Relaxed surfaces of KNa3Co4Ni8O16 (Cmmm)

Miller indices refer to the conventional cell with roughly a = 8.4 Å, b = 6.1 Å, c = 11.6 Å. A slab's termination, or an adsorbate's site, needn't be the most stable one. Unless it was free, the lattice is the bulk crystal's, which may come from another functional.

A (012) slab with H added as an adsorbate (16 Co, 1 H, 4 K, 12 Na, 32 Ni and 64 O atoms, net moment 1.7 μB), relaxed in RPBE with the first 64 atoms held:
129
Lattice="8.606 0 0 0 17.2227 0 0 0 22.5401" pbc="T T F"
K 0.04 14.985 5.495
O 4.656 13.153 6.325
Na 4.318 2.044 6.441
Na 4.309 10.594 6.354
Na 8.599 6.313 6.491
O 0.044 0.229 6.568
O 4.289 4.441 6.672
O 0.025 8.689 6.702
Ni 6.496 12.83 6.817
O 2.412 14.723 6.822
Co 4.374 14.943 6.814
O 6.308 15.125 6.837
Co 0.01 2.076 6.908
O 1.959 2.08 6.895
O 6.669 2.051 6.878
Ni 2.198 4.193 6.935
Ni 6.409 4.191 6.929
O 6.641 10.496 6.917
O 1.935 10.624 6.918
Co 8.578 10.563 6.928
O 8.546 12.528 6.941
Ni 1.993 12.758 6.873
O 4.192 16.933 6.898
Ni 6.545 17.148 6.866
Ni 2.128 17.198 6.866
O 0.001 4.022 7.005
O 2.345 6.306 6.958
Co 4.288 6.306 6.979
O 6.241 6.3 6.963
O 4.285 8.258 7.029
Ni 2.101 8.441 6.962
Ni 6.479 8.429 6.967
O 4.323 15.151 8.737
O 0.009 2.159 8.816
O 8.575 10.755 8.796
K 4.28 12.652 8.772
Ni 2.106 14.859 8.842
Na 0.002 16.958 8.838
Ni 6.43 1.948 8.919
Ni 2.169 1.952 8.933
O 4.296 6.419 8.894
Ni 6.421 10.507 8.948
O 6.704 12.709 8.925
Co 8.583 12.704 8.941
Ni 6.504 14.897 8.857
O 2.345 16.996 8.913
Co 4.291 17.038 8.889
O 6.239 17.058 8.911
O 1.938 4.086 9.005
Na 4.298 4.062 8.957
O 6.658 4.077 8.998
Co 8.603 4.09 8.99
Ni 2.12 6.221 9.002
Ni 6.47 6.224 9.004
Co 4.293 8.348 9.023
O 6.241 8.345 9.044
Na 8.597 8.339 9.007
O 2.345 8.353 9.037
Ni 2.15 10.507 8.965
O 1.861 12.664 8.972
O 4.283 1.752 9.077
O 4.285 10.235 9.141
O 8.603 14.648 9.065
O 8.603 6.015 9.176
O 8.593 12.896 10.906
O 4.298 17.12 10.863
O 2.355 1.839 11.037
Co 4.299 1.821 11.046
O 6.241 1.821 11.031
O 8.576 4.155 10.962
O 4.3 8.501 10.991
O 6.177 10.496 11.013
O 1.945 14.794 10.996
Na 4.301 14.805 11.027
O 6.656 14.791 11.001
Co 8.604 14.792 11.014
Ni 2.17 16.916 11.03
Ni 6.427 16.918 11.032
Na 8.603 1.853 11.078
Ni 2.121 3.967 11.116
Ni 6.469 3.952 11.098
O 1.926 6.076 11.134
Co 8.578 6.104 11.147
O 6.632 6.157 11.116
O 2.396 10.435 11.079
Co 4.284 10.446 11.086
Ni 2.125 12.63 11.081
Ni 6.461 12.629 11.067
O 0.002 16.723 11.141
O 4.316 3.751 11.222
Na 4.293 6.192 11.193
O 0.026 7.988 11.238
Ni 2.157 8.259 11.212
Ni 6.429 8.304 11.204
O 4.274 12.404 11.234
K 8.594 10.471 11.385
O 4.295 1.879 13.032
O 8.603 14.906 13.01
Ni 2.111 1.724 13.111
Ni 6.504 1.714 13.103
Co 4.313 3.815 13.129
O 6.261 3.793 13.145
O 8.415 6.178 13.105
O 4.276 10.661 13.082
Co 4.315 12.626 13.1
O 6.257 12.553 13.118
O 2.364 12.664 13.128
Ni 2.195 14.745 13.074
Ni 6.41 14.733 13.073
O 1.946 16.849 13.077
O 6.656 16.843 13.08
Co 8.6 16.847 13.057
O 2.37 3.856 13.162
Ni 6.408 5.859 13.15
Ni 2.253 5.954 13.178
Ni 6.266 10.422 13.227
O 1.919 7.908 13.311
Co 0.042 8.142 13.323
O 6.774 8.529 13.257
Ni 2.341 10.546 13.333
O 4.345 14.489 13.344
O 8.597 1.482 13.368
O 4.366 5.662 13.466
Na 0.018 3.859 13.584
Na 8.602 12.682 13.621
Na 4.304 16.839 13.554
O 0.444 10.183 13.945
K 4.34 8.139 14.458
H 0.447 10.08 14.91

A (012) slab with H added as an adsorbate (16 Co, 1 H, 4 K, 12 Na, 32 Ni and 64 O atoms, net moment 3 μB), relaxed in RPBE with the first 64 atoms held:
129
Lattice="8.606 0 0 0 17.2227 0 0 0 22.5401" pbc="T T F"
K 0.04 14.985 5.495
O 4.656 13.153 6.325
Na 4.318 2.044 6.441
Na 4.309 10.594 6.354
Na 8.599 6.313 6.491
O 0.044 0.229 6.568
O 4.289 4.441 6.672
O 0.025 8.689 6.702
Ni 6.496 12.83 6.817
O 2.412 14.723 6.822
Co 4.374 14.943 6.814
O 6.308 15.125 6.837
Co 0.01 2.076 6.908
O 1.959 2.08 6.895
O 6.669 2.051 6.878
Ni 2.198 4.193 6.935
Ni 6.409 4.191 6.929
O 6.641 10.496 6.917
O 1.935 10.624 6.918
Co 8.578 10.563 6.928
O 8.546 12.528 6.941
Ni 1.993 12.758 6.873
O 4.192 16.933 6.898
Ni 6.545 17.148 6.866
Ni 2.128 17.198 6.866
O 0.001 4.022 7.005
O 2.345 6.306 6.958
Co 4.288 6.306 6.979
O 6.241 6.3 6.963
O 4.285 8.258 7.029
Ni 2.101 8.441 6.962
Ni 6.479 8.429 6.967
O 4.323 15.151 8.737
O 0.009 2.159 8.816
O 8.575 10.755 8.796
K 4.28 12.652 8.772
Ni 2.106 14.859 8.842
Na 0.002 16.958 8.838
Ni 6.43 1.948 8.919
Ni 2.169 1.952 8.933
O 4.296 6.419 8.894
Ni 6.421 10.507 8.948
O 6.704 12.709 8.925
Co 8.583 12.704 8.941
Ni 6.504 14.897 8.857
O 2.345 16.996 8.913
Co 4.291 17.038 8.889
O 6.239 17.058 8.911
O 1.938 4.086 9.005
Na 4.298 4.062 8.957
O 6.658 4.077 8.998
Co 8.603 4.09 8.99
Ni 2.12 6.221 9.002
Ni 6.47 6.224 9.004
Co 4.293 8.348 9.023
O 6.241 8.345 9.044
Na 8.597 8.339 9.007
O 2.345 8.353 9.037
Ni 2.15 10.507 8.965
O 1.861 12.664 8.972
O 4.283 1.752 9.077
O 4.285 10.235 9.141
O 8.603 14.648 9.065
O 8.603 6.015 9.176
O 8.591 12.895 10.908
O 4.297 17.119 10.859
O 2.356 1.836 11.033
Co 4.3 1.816 11.043
O 6.241 1.812 11.029
O 8.575 4.137 10.955
O 4.324 8.511 10.989
O 6.169 10.548 11.039
O 1.938 14.801 10.989
Na 4.292 14.815 11.022
O 6.65 14.797 10.995
Co 8.6 14.797 11.011
Ni 2.168 16.922 11.026
Ni 6.424 16.921 11.029
Na 8.603 1.85 11.08
Ni 6.474 3.937 11.096
Ni 2.122 3.958 11.116
O 1.929 6.044 11.132
O 6.635 6.14 11.121
O 2.395 10.43 11.149
Co 4.279 10.46 11.089
Ni 2.11 12.643 11.077
Ni 6.454 12.653 11.055
O 8.601 16.727 11.136
O 4.325 3.744 11.223
Co 8.581 6.077 11.154
Na 4.31 6.194 11.192
Ni 2.183 8.233 11.205
Ni 6.46 8.287 11.222
O 4.24 12.424 11.232
O 0.017 7.961 11.259
K 8.587 10.446 11.422
O 4.293 1.862 13.027
O 0.005 14.924 13.003
Ni 2.115 1.724 13.108
Ni 6.504 1.704 13.104
Co 4.32 3.791 13.131
Ni 6.431 5.788 13.146
O 8.408 6.094 13.116
O 4.235 10.713 13.087
O 6.214 12.629 13.101
O 2.316 12.669 13.122
Co 4.264 12.659 13.095
Ni 2.184 14.765 13.066
Ni 6.386 14.756 13.07
O 6.65 16.836 13.082
O 1.941 16.864 13.071
Co 8.597 16.855 13.054
O 2.381 3.841 13.161
O 6.263 3.752 13.151
Ni 2.333 5.959 13.161
O 2.095 7.927 13.202
O 6.851 8.701 13.235
Ni 6.22 10.462 13.153
Ni 2.295 10.509 13.288
O 4.281 14.518 13.339
O 8.59 1.482 13.37
Co 0.116 8.089 13.379
O 4.384 5.637 13.472
Na 0.044 3.839 13.622
Na 8.584 12.763 13.609
Na 4.293 16.846 13.575
O 0.679 9.942 14.234
K 4.407 8.149 14.48
H 8.453 10.399 14.463

A (012) slab (16 Co, 4 K, 12 Na, 32 Ni and 64 O atoms), relaxed in RPBE with the first 64 atoms held:
128
Lattice="8.606 0 0 0 17.2227 0 0 0 22.5401" pbc="T T F"
K 0.04 14.985 5.495
O 4.656 13.153 6.325
Na 4.318 2.044 6.441
Na 4.309 10.594 6.354
Na 8.599 6.313 6.491
O 0.044 0.229 6.568
O 4.289 4.441 6.672
O 0.025 8.689 6.702
Ni 6.496 12.83 6.817
O 2.412 14.723 6.822
Co 4.374 14.943 6.814
O 6.308 15.125 6.837
Co 0.01 2.076 6.908
O 1.959 2.08 6.895
O 6.669 2.051 6.878
Ni 2.198 4.193 6.935
Ni 6.409 4.191 6.929
O 6.641 10.496 6.917
O 1.935 10.624 6.918
Co 8.578 10.563 6.928
O 8.546 12.528 6.941
Ni 1.993 12.758 6.873
O 4.192 16.933 6.898
Ni 6.545 17.148 6.866
Ni 2.128 17.198 6.866
O 0.001 4.022 7.005
O 2.345 6.306 6.958
Co 4.288 6.306 6.979
O 6.241 6.3 6.963
O 4.285 8.258 7.029
Ni 2.101 8.441 6.962
Ni 6.479 8.429 6.967
O 4.323 15.151 8.737
O 0.009 2.159 8.816
O 8.575 10.755 8.796
K 4.28 12.652 8.772
Ni 2.106 14.859 8.842
Na 0.002 16.958 8.838
Ni 6.43 1.948 8.919
Ni 2.169 1.952 8.933
O 4.296 6.419 8.894
Ni 6.421 10.507 8.948
O 6.704 12.709 8.925
Co 8.583 12.704 8.941
Ni 6.504 14.897 8.857
O 2.345 16.996 8.913
Co 4.291 17.038 8.889
O 6.239 17.058 8.911
O 1.938 4.086 9.005
Na 4.298 4.062 8.957
O 6.658 4.077 8.998
Co 8.603 4.09 8.99
Ni 2.12 6.221 9.002
Ni 6.47 6.224 9.004
Co 4.293 8.348 9.023
O 6.241 8.345 9.044
Na 8.597 8.339 9.007
O 2.345 8.353 9.037
Ni 2.15 10.507 8.965
O 1.861 12.664 8.972
O 4.283 1.752 9.077
O 4.285 10.235 9.141
O 8.603 14.648 9.065
O 8.603 6.015 9.176
O 8.588 12.9 10.898
O 4.301 17.12 10.864
O 2.354 1.831 11.041
Co 4.298 1.822 11.05
O 6.239 1.83 11.035
O 8.585 4.16 10.963
O 4.302 8.487 10.976
O 1.94 14.791 10.997
Na 4.294 14.798 11.037
O 6.649 14.781 11.002
Co 8.597 14.787 11.017
Ni 2.167 16.911 11.037
Ni 6.423 16.914 11.039
Na 8.601 1.851 11.084
Ni 2.127 3.964 11.12
Ni 6.472 3.959 11.11
O 1.937 6.078 11.13
O 6.648 6.137 11.126
O 2.4 10.42 11.116
Co 4.279 10.431 11.1
O 6.163 10.478 11.066
Ni 2.118 12.629 11.09
Ni 6.453 12.629 11.077
O 8.599 16.717 11.146
O 4.305 3.754 11.224
Co 8.595 6.096 11.152
Na 4.302 6.178 11.203
Ni 2.2 8.239 11.185
Ni 6.409 8.275 11.199
O 4.266 12.381 11.244
O 0.019 7.984 11.304
K 8.581 10.485 11.27
O 4.301 1.889 13.035
O 8.588 14.876 13.01
Ni 2.108 1.723 13.111
Ni 6.503 1.717 13.106
Co 4.322 3.836 13.133
O 8.491 6.202 13.141
O 4.242 10.607 13.099
O 6.24 12.507 13.124
O 2.338 12.642 13.118
Co 4.282 12.572 13.112
Ni 2.171 14.704 13.077
Ni 6.404 14.694 13.077
O 1.939 16.834 13.079
O 6.648 16.83 13.081
Co 8.592 16.829 13.062
O 6.265 3.826 13.151
O 2.368 3.867 13.158
Ni 6.426 5.934 13.169
Ni 2.234 5.986 13.179
O 2.003 8.008 13.208
Co 0.07 8.195 13.228
O 6.719 8.419 13.221
Ni 2.195 10.304 13.223
Ni 6.297 10.378 13.169
O 4.34 14.443 13.343
O 8.592 1.47 13.369
O 4.363 5.682 13.472
Na 0.017 3.868 13.603
Na 4.297 16.82 13.553
O 0.356 9.985 13.717
Na 0.008 12.538 13.694
K 4.344 8.151 14.55
